Relaxed surfaces of Ni13ZnGe8 (P3121)

Miller indices refer to the conventional cell with roughly a = 7.9 Å, c = 15.2 Å. A slab's termination, or an adsorbate's site, needn't be the most stable one. Unless it was free, the lattice is the bulk crystal's, which may come from another functional.

A (11-21) slab (72 Ge, 117 Ni and 9 Zn atoms), relaxed in r2SCAN with the first 72 atoms held:
198
Lattice="13.5132 0 0 6.7566 15.5596 0 0 0 25.389" pbc="T T F"
Ni 7.939 1.111 10.766
Ge 12.706 1.196 10.787
Ge 5.632 1.285 10.807
Ge 4.224 8.913 10.814
Ge 11.248 8.897 10.789
Ni 8.935 9.007 10.846
Ni 3.404 2.425 11.108
Ni 10.109 2.411 11.104
Zn 6.757 10.189 11.14
Ni 13.513 10.187 11.149
Ge 7.881 3.554 11.395
Ge 14.32 3.641 11.421
Ni 5.574 3.726 11.443
Ni 18.092 11.365 11.457
Ge 9.289 11.463 11.474
Ge 15.778 11.489 11.46
Zn 3.357 4.849 11.734
Ni 10.1 4.848 11.726
Ni 6.779 12.623 11.727
Ni 13.466 12.632 11.719
Ge 11.431 13.916 11.801
Ni 14.688 6.052 12.036
Ni 15.803 13.943 12.042
Ge 5.89 6.128 12.059
Ge 12.373 6.14 12.087
Ni 9.078 13.865 12.113
Ge 18.183 13.724 12.265
Ni 3.383 7.262 12.4
Ni 10.075 7.267 12.408
Ni 6.791 15.059 12.355
Ni 13.542 15.06 12.358
Ge 2.137 0.835 12.456
Ge 14.784 8.482 12.465
Ni 11.256 0.696 12.6
Ni 4.498 0.684 12.737
Ni 5.674 8.513 12.662
Ni 12.405 8.569 12.766
Ge 8.895 0.716 12.932
Ni 13.513 1.944 12.937
Ge 8.031 8.428 12.965
Ni 10.134 9.699 13.043
Ni 16.892 9.694 13.042
Ni 6.757 1.913 13.057
Ge 11.376 3.147 13.054
Ge 12.242 11.038 13.127
Ni 2.257 3.198 13.248
Ni 14.621 10.816 13.348
Ni 7.84 10.915 13.284
Ni 9.015 3.142 13.374
Ge 4.618 3.02 13.529
Ni 6.727 4.361 13.617
Ni 13.479 4.364 13.615
Ge 5.482 10.843 13.59
Ge 8.839 5.632 13.685
Ni 10.131 12.137 13.662
Ni 16.952 12.128 13.667
Ni 4.466 5.491 13.883
Ge 7.624 13.294 13.915
Ge 14.654 13.269 13.934
Ni 12.338 13.371 13.931
Ni 11.192 5.525 13.983
Ge 15.6 5.574 14.184
Ni 6.804 6.794 14.237
Ni 13.491 6.798 14.248
Ni 16.926 14.574 14.245
Zn 10.156 14.57 14.251
Ni 1.182 0.133 14.543
Ge 5.95 0.218 14.564
Ge 12.389 0.307 14.584
Ge 4.492 7.919 14.566
Ge 10.981 7.935 14.591
Ni 15.691 8.029 14.623
Ge 12.269 2.508 7.11
Ge 5.593 2.958 7.121
Ni 14.501 2.708 7.246
Ge 14.916 4.958 7.421
Zn 13.27 11.243 7.399
Ge 7.767 4.532 7.518
Ni 3.353 3.384 7.58
Ni 10.208 3.445 7.614
Ni 7.051 11.122 7.615
Ge 8.984 12.453 7.646
Ni 12.553 4.841 7.673
Zn 10.126 5.881 7.696
Ge 15.895 12.562 7.727
Ni 11.283 12.564 7.833
Ge 18.336 14.753 7.915
Ni 13.679 13.585 8.03
Ni 3.447 5.837 8.136
Ni 6.87 13.598 8.133
Ni 7.825 6.85 8.238
Ge 5.474 7.19 8.204
Ge 12.352 7.163 8.174
Ge 11.623 14.777 8.162
Ni 9.239 14.819 8.274
Ni 15.966 14.915 8.301
Ge 8.839 1.776 8.562
Ge 8.015 9.263 8.56
Ni 6.858 0.422 8.658
Ni 13.67 0.503 8.658
Ni 4.586 1.442 8.704
Ni 10.086 8.124 8.743
Ni 16.835 8.275 8.803
Ni 12.454 9.419 8.824
Ni 11.198 1.404 8.872
Ge 2.254 1.64 8.882
Ni 5.576 9.549 8.94
Ge 14.783 9.405 9.003
Ge 5.389 11.971 9.089
Ni 16.824 10.716 9.204
Ni 6.749 2.869 9.259
Ni 10.137 10.637 9.27
Ni 13.347 2.9 9.38
Ge 4.621 4.169 9.352
Ni 8.979 4.249 9.548
Ni 2.137 4.064 9.585
Ni 14.56 11.813 9.561
Ge 11.331 4.028 9.673
Ni 7.876 11.821 9.686
Ge 15.528 6.607 9.814
Ge 12.193 11.773 9.814
Ni 6.723 5.317 9.88
Ni 13.444 5.345 9.915
Ni 16.902 13.09 9.938
Ni 10.174 13.089 9.975
Ge 14.475 14.25 10.11
Ge 7.928 14.285 10.13
Ni 11.201 6.431 10.157
Ni 19.091 14.381 10.19
Ni 4.47 6.531 10.278
Ge 8.841 6.576 10.345
Ni 6.738 7.775 10.408
Ni 3.394 -0.001 10.495
Ni 13.526 7.77 10.485
Zn 16.903 15.524 10.49
Ni 10.119 1.43 14.854
Ni 3.356 1.456 14.899
Ni 6.773 9.22 14.903
Zn 13.548 9.228 14.91
Ni 12.287 2.721 15.129
Ge 1.127 2.596 15.187
Ge 7.683 2.678 15.217
Ni 11.357 10.302 15.185
Ge 9.011 10.485 15.253
Ge 15.97 10.496 15.266
Ni 3.278 3.912 15.43
Ni 6.733 11.673 15.418
Zn 10.104 3.843 15.543
Ni 13.517 11.675 15.466
Ge 18.224 12.982 15.587
Ni 9.032 12.952 15.708
Ge 12.53 5.143 15.84
Ge 5.641 5.175 15.841
Ni 8.056 5.195 15.834
Ni 15.876 12.999 15.855
Ni 10.309 6.31 16.082
Ni 6.75 14.111 16.129
Ni 3.336 6.307 16.159
Ni 13.607 14.072 16.18
Ge 11.539 12.83 16.297
Ni 11.306 15.307 16.405
Ge 15.629 15.39 16.384
Ni 6.824 0.985 16.564
Ni 13.544 1.017 16.634
Ge 7.934 7.58 16.633
Ni 5.641 7.754 16.585
Ni 12.479 7.85 16.57
Ni 17.955 15.376 16.57
Ni 10.022 8.715 16.753
Ni 16.867 8.743 16.775
Ge 8.858 15.46 16.82
Ge 14.847 7.547 16.929
Ge 4.689 2.054 16.987
Ni 9.164 2.17 17.116
Ni 2.357 2.302 17.129
Ni 6.613 3.377 17.148
Ni 14.51 9.918 17.091
Ge 5.346 10.002 17.144
Ni 7.726 9.974 17.116
Ni 13.502 3.45 17.188
Ni 10.075 11.196 17.231
Ni 16.787 11.181 17.314
Ge 11.549 2.032 17.412
Ge 12.127 10.071 17.467
Ni 4.315 4.346 17.6
Ge 2.013 4.624 17.584
Ni 5.664 12.203 17.566
Ni 10.957 4.318 17.745
Ge 14.55 12.253 17.683
Ni 6.677 5.763 17.838
Ni 13.52 5.844 17.753
Ge 7.963 12.33 17.769
Ni 9.897 13.664 17.772
Zn 17.191 13.516 18.002
Ni 9.148 6.329 18.135
Ge 8.547 4.164 18.198
Ge 4.523 6.625 18.293
Ge 11.374 6.671 18.254

A (10-13) slab (72 Ge, 117 Ni and 9 Zn atoms), relaxed in r2SCAN with the first 72 atoms held:
198
Lattice="7.8018 0 0 3.9009 25.2537 0 0 0 25.9759" pbc="T T F"
Ge 5.839 18.996 10.926
Ge 1.932 2.155 11.02
Ni 3.947 14.613 11.111
Ni 3.954 22.967 11.131
Ni 7.719 22.979 11.149
Ge 5.858 1.947 11.198
Ni 7.839 6.08 11.196
Ge 6.134 10.202 11.205
Ni 7.759 14.623 11.176
Ge 9.737 18.795 11.189
Ge 1.735 10.248 11.261
Ni 3.874 3.599 11.43
Ni 3.883 11.992 11.44
Zn 5.839 16.205 11.446
Ni 9.733 16.217 11.44
Ni 7.784 3.548 11.477
Ni 1.99 7.771 11.461
Ni 5.891 7.769 11.456
Ni 7.775 11.941 11.486
Ni 3.955 20.397 11.458
Ni 7.733 20.397 11.458
Zn 5.839 24.589 11.471
Ni 9.733 24.577 11.477
Ni 3.858 0.917 11.741
Ge 2.233 5.338 11.712
Ge 5.636 5.291 11.656
Ni 3.938 9.46 11.72
Ge 9.759 13.593 11.719
Ge 9.737 21.998 11.728
Ni 7.847 0.927 11.806
Ni 3.954 17.827 11.786
Ni 7.719 17.814 11.768
Ge 5.833 13.385 11.897
Ge 5.839 21.798 11.991
Ge 7.831 7.876 13.02
Ni 1.919 3.449 13.123
Ni 5.906 3.477 13.203
Ge 3.91 7.675 13.197
Ni 1.929 11.793 13.178
Ni 9.741 20.253 13.247
Ge 11.433 24.309 13.233
Ge 3.644 15.977 13.255
Ge 8.035 15.98 13.257
Ge 8.03 24.355 13.286
Ni 5.886 9.315 13.438
Ni 1.978 0.849 13.465
Ni 5.886 0.801 13.509
Ni 3.935 5.058 13.473
Zn 7.826 5.058 13.473
Ni 1.978 9.268 13.482
Ni 3.881 13.502 13.451
Ni 7.785 13.5 13.456
Ni 5.841 17.66 13.483
Ni 9.742 17.71 13.463
Ni 3.884 21.871 13.491
Ni 7.782 21.868 13.496
Ge 3.91 2.442 13.75
Ni 5.906 6.64 13.744
Ge 4.129 11.016 13.661
Ge 7.532 11.061 13.714
Ni 5.84 15.117 13.699
Ge 4.134 19.39 13.689
Ge 7.545 19.393 13.691
Ni 1.919 6.668 13.823
Ni 5.83 23.577 13.768
Ge 7.831 2.24 13.927
Ge 9.74 13.572 14.956
Ge 9.734 21.986 15.05
Ni 7.847 9.19 15.141
Ni 3.858 9.199 15.206
Ni 7.855 17.543 15.161
Ni 3.818 17.556 15.179
Ge 5.87 7.562 7.114
Ge 5.841 24.101 7.059
Ge 1.975 7.436 7.164
Ge 5.681 15.664 7.188
Ge 9.905 15.729 7.153
Zn 9.742 21.812 7.23
Zn 5.857 4.858 7.256
Ge 1.943 2.245 7.392
Ni 4.128 3.139 7.419
Ni 3.929 11.539 7.372
Ge 5.833 19.042 7.408
Ni 3.753 20.119 7.397
Ni 7.925 20.121 7.406
Ni 0.249 0.544 7.494
Ni 3.637 0.544 7.492
Ni 7.567 3.152 7.474
Ni 7.849 8.948 7.462
Ge 1.752 10.72 7.459
Ge 6.121 10.732 7.455
Ni 5.866 13.215 7.542
Ni 9.773 13.227 7.523
Ni 3.902 17.296 7.467
Ni 7.757 17.435 7.474
Ge 5.848 1.553 7.556
Ni 3.902 8.862 7.556
Ge 9.749 18.699 7.641
Ni 5.838 21.503 7.628
Ni 1.927 4.596 7.655
Ni 7.808 6.374 7.714
Ni 3.933 6.361 7.769
Ni 7.815 14.982 7.811
Ni 3.851 23.197 7.806
Ni 7.828 23.187 7.801
Ge 7.813 12.969 8.918
Ge 3.923 13.356 8.873
Ni 5.827 17.295 9.101
Ge 3.672 4.52 9.211
Ni 5.854 8.949 9.154
Ni 2.001 8.997 9.186
Ni 1.945 0.564 9.311
Ge 8.01 4.568 9.255
Ge 4.116 21.408 9.266
Ge 7.555 21.417 9.279
Ni 5.883 6.308 9.445
Ni 7.813 10.52 9.402
Ni 4.101 1.914 9.525
Ni 7.595 1.901 9.54
Ni 1.999 6.303 9.481
Zn 3.948 10.503 9.472
Ni 5.872 14.71 9.506
Ni 9.773 14.697 9.478
Ni 3.815 18.817 9.494
Ni 7.838 18.824 9.509
Ni 9.737 23.022 9.486
Ni 5.842 23.212 9.471
Ge 3.649 16.418 9.63
Ni 9.733 20.472 9.552
Ge 8.07 24.766 9.56
Ge 11.415 24.766 9.567
Ni 5.842 3.759 9.666
Ge 7.835 7.865 9.699
Ni 2.007 12.049 9.74
Ge 8.014 16.424 9.654
Ni 5.826 12.112 9.833
Ge 3.933 7.693 9.869
Ge 5.837 13.378 15.216
Ge 5.853 21.786 15.248
Ni 3.939 0.666 15.292
Ge 2.22 4.832 15.273
Ge 5.677 4.858 15.289
Ni 2.089 2.432 15.419
Ni 5.808 2.429 15.42
Zn 1.93 10.791 15.436
Ni 3.816 14.975 15.449
Ni 7.872 14.972 15.448
Ni 3.897 6.545 15.5
Ni 7.774 6.545 15.45
Ni 5.833 10.788 15.456
Ni 5.838 19.128 15.536
Zn 9.744 19.144 15.475
Ni 3.867 23.349 15.457
Ni 7.792 23.36 15.496
Ni 7.859 3.921 15.739
Ni 3.839 12.339 15.747
Ni 3.872 20.679 15.749
Ge 5.653 25.087 15.677
Ge 10.019 25.129 15.709
Ge 5.86 8.213 15.807
Ni 7.83 12.364 15.8
Ni 7.83 20.665 15.754
Ge 5.839 16.677 15.969
Ge 1.933 7.875 16.064
Ge 9.739 16.318 16.206
Ge 3.928 2.56 17.245
Ni 5.846 14.725 17.176
Ni 5.879 23.305 17.236
Ni 9.73 23.323 17.179
Ni 5.821 6.379 17.271
Ni 3.941 25.039 17.306
Ni 1.932 3.939 17.449
Ni 5.933 3.876 17.432
Ni 7.732 8.073 17.446
Ni 5.819 12.232 17.441
Ni 1.954 12.395 17.41
Ni 3.937 16.468 17.432
Ni 7.738 16.458 17.432
Ni 9.784 20.821 17.369
Ni 2.116 1.171 17.518
Ge 7.835 2.228 17.521
Ni 3.955 8.122 17.451
Ni 1.914 9.699 17.505
Ge 4.07 10.598 17.46
Ge 7.561 10.575 17.462
Ge 7.513 18.931 17.492
Ge 4.101 18.958 17.481
Ni 5.817 20.725 17.464
Ni 5.746 1.189 17.567
Ni 9.714 18.176 17.616
Ge 3.802 5.371 17.728
Ge 7.936 5.494 17.682
Zn 7.823 24.799 17.723
Ge 3.757 13.915 17.75
Ge 7.943 13.934 17.773
Ge 7.806 22.069 17.802
Ge 3.896 22.259 17.782
Ge 5.842 8.332 18.742

A (11-21) slab (72 Ge, 117 Ni and 9 Zn atoms), relaxed in r2SCAN with the first 77 atoms held:
198
Lattice="13.5132 0 0 6.7566 15.5596 0 0 0 25.6145" pbc="T T F"
Ge 14.638 4.532 10.74
Ge 7.564 4.619 10.766
Ni 12.331 4.703 10.789
Ni 11.335 12.343 10.803
Ge 16.045 12.441 10.82
Ge 9.021 12.467 10.806
Ni 3.344 5.826 11.072
Zn 10.114 5.827 11.079
Ni 6.709 13.61 11.065
Ni 13.535 13.601 11.072
Ge 18.188 14.894 11.146
Ni 7.932 7.03 11.381
Ge 5.616 7.118 11.433
Ge 12.646 7.106 11.405
Ni 9.047 14.921 11.388
Ni 15.834 14.843 11.459
Ge 11.426 14.702 11.611
Ni 6.791 0.477 11.7
Ni 13.542 0.478 11.704
Ni 10.139 8.24 11.746
Ge 8.894 1.813 11.802
Ni 16.831 8.245 11.754
Ge 8.028 9.46 11.81
Ni 4.499 1.674 11.946
Ni 12.43 9.491 12.008
Ni 11.255 1.662 12.083
Ni 5.649 9.547 12.112
Ge 2.138 1.694 12.277
Ni 6.757 2.922 12.283
Ge 14.788 9.406 12.311
Ni 13.513 2.891 12.403
Ge 4.619 4.125 12.4
Ni 10.135 10.672 12.387
Ni 16.891 10.677 12.389
Ge 5.485 12.016 12.472
Ni 9.014 4.176 12.594
Ni 14.596 11.893 12.63
Ni 2.258 4.12 12.72
Ni 7.865 11.794 12.693
Ge 11.375 3.998 12.874
Ge 12.238 11.821 12.936
Ni 6.723 5.342 12.96
Ni 13.484 5.339 12.963
Ge 15.595 6.61 13.03
Ni 10.195 13.106 13.013
Ni 16.887 13.115 13.008
Ni 11.223 6.469 13.229
Ni 4.435 6.503 13.329
Ge 7.897 14.247 13.279
Ge 14.38 14.272 13.26
Ni 19.095 14.349 13.277
Ge 8.843 6.552 13.53
Ni 6.735 7.776 13.593
Ni 13.56 7.772 13.582
Zn 16.913 15.548 13.597
Ni 10.169 15.552 13.591
Ni 7.939 1.111 13.888
Ge 12.706 1.196 13.909
Ge 5.632 1.285 13.929
Ge 4.224 8.913 13.936
Ge 11.248 8.897 13.911
Ni 8.935 9.007 13.968
Ni 3.404 2.425 14.23
Ni 10.109 2.411 14.226
Zn 6.757 10.189 14.262
Ni 13.513 10.187 14.271
Ge 7.881 3.554 14.517
Ge 14.32 3.641 14.543
Ni 5.574 3.726 14.565
Ni 18.092 11.365 14.579
Ge 9.289 11.463 14.596
Ge 15.778 11.489 14.582
Ni 10.1 4.848 14.848
Ni 6.779 12.623 14.849
Ni 13.466 12.632 14.841
Zn 3.357 4.849 14.856
Ge 11.431 13.916 14.923
Ge 14.274 5.721 7.067
Ge 15.624 13.645 7.103
Ge 8.884 13.828 7.114
Ni 17.839 13.883 7.145
Ge 4.884 0.434 7.279
Ge 11.626 0.507 7.286
Zn 3.165 6.871 7.345
Ni 13.541 14.572 7.511
Ni 2.571 0.533 7.623
Ge 12.246 8.31 7.644
Ni 6.686 14.571 7.604
Ni 9.295 0.427 7.652
Ni 14.537 8.064 7.663
Ge 5.681 8.186 7.652
Ge 14.874 10.385 7.95
Ge 2.05 2.788 7.989
Ni 13.554 1.457 8.137
Ni 16.906 9.168 8.111
Ni 6.9 1.396 8.188
Ni 4.417 2.599 8.245
Ni 11.134 2.598 8.166
Ni 10.134 9.181 8.246
Ni 5.746 10.5 8.291
Ni 12.454 10.623 8.336
Ge 8.822 2.694 8.351
Ni 13.526 3.935 8.532
Ge 8.09 10.318 8.455
Ge 12.097 12.967 8.462
Ge 11.395 4.952 8.569
Ni 16.933 11.662 8.649
Ni 2.375 4.999 8.749
Ni 10.106 11.617 8.683
Ni 6.735 3.829 8.757
Ni 14.467 12.547 8.791
Ni 7.813 12.647 8.81
Ge 19.019 12.844 8.85
Ni 9.016 5.035 8.938
Ge 4.684 4.969 8.952
Ge 8.781 7.437 9.043
Ni 6.69 6.322 9.142
Ni 10.043 14.063 9.222
Ni 13.631 6.302 9.345
Ni 11.159 7.162 9.373
Ni 16.88 14.048 9.352
Ni 4.431 7.342 9.478
Ni 12.288 15.211 9.549
Ge 14.683 15.194 9.468
Ge 7.762 15.287 9.473
Zn 3.422 0.973 9.822
Ge 15.592 7.599 9.759
Ni 13.407 8.739 9.817
Ni 10.126 0.963 9.887
Ni 6.782 8.721 9.852
Ge 5.869 2.141 10.123
Ge 12.366 2.266 10.102
Ge 4.499 9.875 10.108
Ni 1.195 2.162 10.205
Ge 11.038 9.905 10.185
Ni 15.667 10.034 10.236
Ni 3.389 3.402 10.483
Ni 10.174 3.385 10.462
Ni 6.767 11.143 10.519
Zn 13.487 11.157 10.5
Ni 15.761 13.963 15.106
Ge 5.813 6.137 15.187
Ni 14.742 6.053 15.209
Ge 12.37 6.182 15.24
Ni 9.081 13.934 15.176
Ni 3.442 7.284 15.409
Ni 10.061 7.285 15.507
Ge 18.218 13.721 15.459
Ni 6.8 15.032 15.477
Ni 13.517 15.07 15.451
Ge 14.829 8.519 15.573
Ni 4.494 0.636 15.734
Ni 11.302 0.693 15.656
Ge 2.155 0.811 15.695
Ni 5.681 8.545 15.679
Ni 12.457 8.678 15.889
Ni 13.579 1.918 15.96
Ni 6.712 1.929 16.145
Ni 16.855 9.702 16.112
Ge 8.782 0.76 16.175
Ni 10.197 9.734 16.154
Ni 2.244 3.213 16.303
Ge 11.344 3.142 16.392
Ge 8.142 8.579 16.359
Ni 8.978 3.255 16.512
Ni 14.545 10.876 16.509
Ni 7.884 11.011 16.509
Ge 12.218 11.037 16.497
Ni 13.366 4.331 16.641
Ni 6.744 4.444 16.605
Ni 10.198 12.227 16.596
Ni 16.858 12.153 16.606
Ge 5.434 11.041 16.802
Ge 4.778 3.119 16.924
Ge 8.773 5.614 16.934
Ni 11.107 5.482 17.049
Ni 12.46 13.403 17.024
Ni 4.328 5.564 17.072
Ge 7.884 13.286 17.136
Ni 6.77 6.832 17.161
Ge 14.81 13.242 17.187
Ni 16.863 14.595 17.189
Ni 13.388 6.771 17.292
Ni 15.799 7.645 17.512
Ge 15.321 5.415 17.613
Zn 10.179 14.479 17.575
Ni 1.024 0.049 17.704
Ge 5.724 0.22 17.715
Ni 10.347 1.497 17.721
Ge 11.195 7.798 17.701
Ge 4.561 7.912 17.694
Ni 3.382 1.337 17.751
Ni 6.449 9.267 17.814
Ge 18.958 15.516 17.807
Zn 13.885 9.05 18.005
Ni 12.656 2.202 18.167
Ge 1.378 2.324 18.467
Ni 3.154 3.783 18.454

A (10-12) slab (72 Ge, 117 Ni and 9 Zn atoms), relaxed in r2SCAN with the first 93 atoms held:
198
Lattice="7.8018 0 0 0 20.2358 0 0 0 29.8772" pbc="T T F"
Ge 0.228 7.205 11.318
Ge 3.631 7.15 11.276
Ge 3.93 10.409 11.322
Ni 5.83 6.54 11.946
Ge 1.957 16.583 11.926
Ni 3.884 4.812 12.014
Ni 7.782 4.81 12.019
Ni 7.775 14.918 12.028
Ni 3.883 14.959 11.971
Ni 1.939 3.178 12.098
Ge 1.735 13.214 12.144
Ge 6.134 13.158 12.098
Ge 5.833 16.414 12.142
Ge 4.134 2.421 12.703
Ge 7.545 2.424 12.704
Ni 1.94 0.729 12.816
Ni 5.841 0.684 12.845
Ni 1.99 10.826 12.833
Ni 5.891 10.823 12.829
Ni 3.938 12.533 12.751
Ni 0.037 9.116 12.91
Ge 0.233 19.228 12.959
Ge 3.644 19.225 12.957
Ge 1.932 5.235 13.519
Ge 5.636 8.435 13.518
Ni 3.874 6.732 13.634
Ge 2.233 8.492 13.563
Ni 3.881 16.839 13.642
Ni 7.785 16.837 13.647
Ni 5.84 18.471 13.564
Ge 5.858 5.066 13.735
Ni 7.784 6.691 13.69
Ni 1.929 15.11 13.715
Ge 0.029 11.24 14.34
Ge 4.129 14.444 14.343
Ge 7.532 14.499 14.386
Ni 0.053 0.904 14.512
Ni 3.818 0.92 14.528
Zn 1.938 2.561 14.523
Ni 5.832 2.551 14.531
Ni 0.046 4.188 14.534
Ni 3.858 4.166 14.472
Ni 1.978 12.696 14.515
Ni 5.886 12.733 14.462
Ge 3.91 11.078 14.553
Ge 1.938 17.207 15.103
Ge 5.836 0.074 15.291
Ni 1.919 6.922 15.323
Zn 0.024 8.569 15.345
Ni 3.935 8.569 15.345
Ni 5.906 10.172 15.295
Ni 0.055 18.687 15.345
Ni 3.832 18.687 15.345
Ni 5.906 6.965 15.395
Ni 1.919 10.215 15.368
Ge 5.836 17.064 15.4
Ge 1.938 20.166 15.588
Ge 3.91 6.06 16.137
Ni 1.978 4.442 16.176
Ni 5.886 4.404 16.228
Ni 0.046 12.949 16.157
Ni 3.858 12.972 16.219
Zn 1.938 14.576 16.168
Ni 5.832 14.587 16.159
Ni 0.053 16.233 16.178
Ni 3.818 16.217 16.163
Ge 7.532 2.638 16.305
Ge 4.129 2.693 16.348
Ge 0.029 5.898 16.351
Ni 3.881 0.299 17.049
Ni 7.785 0.3 17.043
Ni 1.929 2.028 16.975
Ni 7.784 10.447 17.001
Ge 5.858 12.071 16.955
Ge 2.233 8.646 17.127
Ni 3.874 10.406 17.057
Ni 5.84 18.902 17.127
Ge 5.636 8.702 17.173
Ge 1.932 11.902 17.171
Ge 0.233 18.145 17.732
Ge 3.644 18.148 17.733
Ni 0.037 8.021 17.78
Ni 5.841 16.453 17.845
Ni 3.938 4.604 17.94
Ni 1.99 6.311 17.858
Ni 5.891 6.314 17.862
Ni 1.94 16.408 17.875
Ge 4.134 14.716 17.988
Ge 7.545 14.713 17.986
Ge 5.833 0.723 18.549
Ge 1.735 3.923 18.547
Ge 6.134 3.98 18.593
Ni 1.939 13.959 18.593
Ni 5.975 7.618 7.229
Ge 3.886 6.535 7.432
Ni 3.815 8.853 7.388
Ge 0.215 6.644 7.534
Ge 4.056 3.452 7.872
Ge 7.737 3.582 7.88
Ni 1.989 5.121 7.896
Ni 5.866 5.03 7.996
Ni 3.819 13.69 8.084
Ni 5.935 14.988 8.146
Ge 5.837 9.725 8.296
Ge 5.958 12.673 8.308
Ge 1.774 12.707 8.416
Ge 1.959 9.659 8.541
Ni 1.966 2.778 8.626
Ni 0.06 1.059 8.739
Ni 3.858 1.059 8.733
Ni 0.003 11.117 8.731
Ni 3.922 11.17 8.732
Ni 5.843 19.643 8.844
Ge 3.909 15.823 9.11
Ge 3.657 18.876 9.135
Ni 2.064 7.17 9.229
Ni 7.757 8.573 9.226
Ge 0.207 18.856 9.156
Ge 0.021 15.683 9.345
Zn 5.779 7.087 9.522
Ni 1.942 17.212 9.535
Ni 3.934 5.42 9.56
Ni 7.784 5.561 9.617
Ni 5.861 17.161 9.562
Ni 3.972 8.818 9.715
Ge 5.857 1.484 9.893
Ni 2.017 14.7 10.131
Ge 1.95 1.128 10.197
Ni 0.004 13.133 10.211
Ni 7.742 2.959 10.349
Ge 1.938 4.544 10.262
Ni 3.968 2.94 10.366
Ni 5.838 11.445 10.366
Ni 2.004 11.479 10.426
Zn 3.945 13.101 10.352
Ge 5.86 4.406 10.471
Ni 5.83 14.792 10.469
Ge 0.022 10.522 11.065
Ni 3.975 0.517 11.187
Ni 7.721 0.515 11.188
Ni 1.9 8.866 11.164
Ni 5.989 8.946 11.165
Ni 3.938 17.491 11.15
Ni 7.766 17.503 11.187
Ni 1.948 19.092 11.163
Zn 5.845 19.098 11.152
Ni 3.977 12.394 18.611
Ni 7.707 12.378 18.583
Ni 3.777 2.177 18.699
Ni 0.053 2.285 18.717
Ge 1.936 0.609 18.806
Ni 5.833 10.625 18.79
Ge 0.226 9.919 19.334
Ge 3.9 6.719 19.408
Ge 3.651 9.962 19.391
Ni 3.942 16.547 19.394
Ni 7.753 19.891 19.446
Ni 1.98 8.165 19.492
Ni 5.85 8.198 19.527
Zn 5.815 18.257 19.531
Ni 3.913 19.867 19.465
Ge 0.004 6.613 19.604
Ni 7.687 16.614 19.648
Ni 1.931 18.218 19.679
Ni 5.779 2.323 20.147
Zn 3.967 4.039 20.347
Ni 1.928 5.533 20.268
Ni 5.829 5.669 20.294
Ge 5.832 12.834 20.35
Ni 0.009 14.189 20.305
Ni 3.863 14.194 20.345
Ge 1.912 15.76 20.477
Ni 1.999 2.563 20.623
Ge 1.906 12.642 20.682
Ni 7.652 3.913 20.844
Ni 7.654 11.553 20.923
Ge 5.835 15.608 20.852
Ni 1.921 10.189 20.97
Ni 3.973 11.618 20.965
Ni 1.959 0.035 21.13
Ni 5.804 20.23 21.115
Ni 3.908 8.491 21.185
Ni 7.757 8.575 21.249
Ge 7.795 1.459 21.336
Zn 5.798 10.082 21.444
Ge 0.173 18.683 21.468
Ge 3.913 1.436 21.61
Ge 3.776 18.723 21.57
Ni 3.777 16.411 21.722
Ni 5.913 17.745 21.83
Ni 3.854 6.077 21.88
Ni 0 6.137 21.975
Ge 1.931 7.586 21.978
Ge 5.824 7.472 22.072
Ge 1.709 4.466 22.357
Ni 5.949 2.304 22.473
Ge 5.885 4.616 22.471
Ni 3.785 3.572 22.645
